Relaxed structures: HgInAsSe

Shear strain was applied to HgInAsSe between [1-100] and [11-20]. The strain is the decrease of the right angle between them, in hundredths of a radian. Indices refer to the conventional cell of the ordered crystal (R3m). Only the atoms relaxed in the strained cells.

HgInAsSe (R3m), +1.12% shear strain between [1-100] and [11-20], relaxed in PBEsol (VASP):
4
Lattice="-3.7542 -2.1815 0 3.73 -2.1396 0 1.2595 2.1675 7.0767" pbc="T T T"
Hg 0 -0.005 0.006
Se -1.26 -2.161 1.049
In 2.495 0.008 3.681
As 1.235 -2.149 4.504

HgInAsSe (R3m), +1.12% shear strain between [1-100] and [11-20], relaxed in r2SCAN (VASP):
4
Lattice="-3.7705 -2.1909 0 3.7462 -2.1488 0 1.2649 2.1769 7.1299" pbc="T T T"
Se -1.265 -2.17 1.08
In 2.506 0.007 3.713
As 1.241 -2.16 4.532
Hg 1.24 -2.166 7.115

HgInAsSe (R3m), +2.25% shear strain between [1-100] and [11-20], relaxed in PBEsol (VASP):
4
Lattice="-3.7664 -2.2026 0 3.7178 -2.1184 0 1.2717 2.1746 7.0767" pbc="T T T"
Hg -0.001 -0.009 0.006
Se -1.272 -2.161 1.049
In 2.495 0.016 3.681
As 1.223 -2.139 4.504

HgInAsSe (R3m), +2.25% shear strain between [1-100] and [11-20], relaxed in r2SCAN (VASP):
4
Lattice="-3.7828 -2.2122 0 3.734 -2.1276 0 1.2772 2.184 7.1299" pbc="T T T"
Se -1.278 -2.171 1.08
In 2.507 0.016 3.713
As 1.229 -2.149 4.532
Hg 1.276 2.176 7.115

HgInAsSe (R3m), +3.38% shear strain between [1-100] and [11-20], relaxed in PBEsol (VASP):
4
Lattice="-3.7787 -2.2238 0 3.7056 -2.0973 0 1.2839 2.1816 7.0767" pbc="T T T"
Hg -0.002 -0.013 0.006
Se -1.285 -2.161 1.05
In 2.496 0.024 3.681
As 1.212 -2.129 4.504

HgInAsSe (R3m), +3.38% shear strain between [1-100] and [11-20], relaxed in r2SCAN (VASP):
4
Lattice="-3.795 -2.2334 0 3.7217 -2.1064 0 1.2895 2.1911 7.1299" pbc="T T T"
Se -1.29 -2.171 1.08
In 2.507 0.024 3.713
As 1.217 -2.138 4.532
Hg 1.288 2.179 7.115
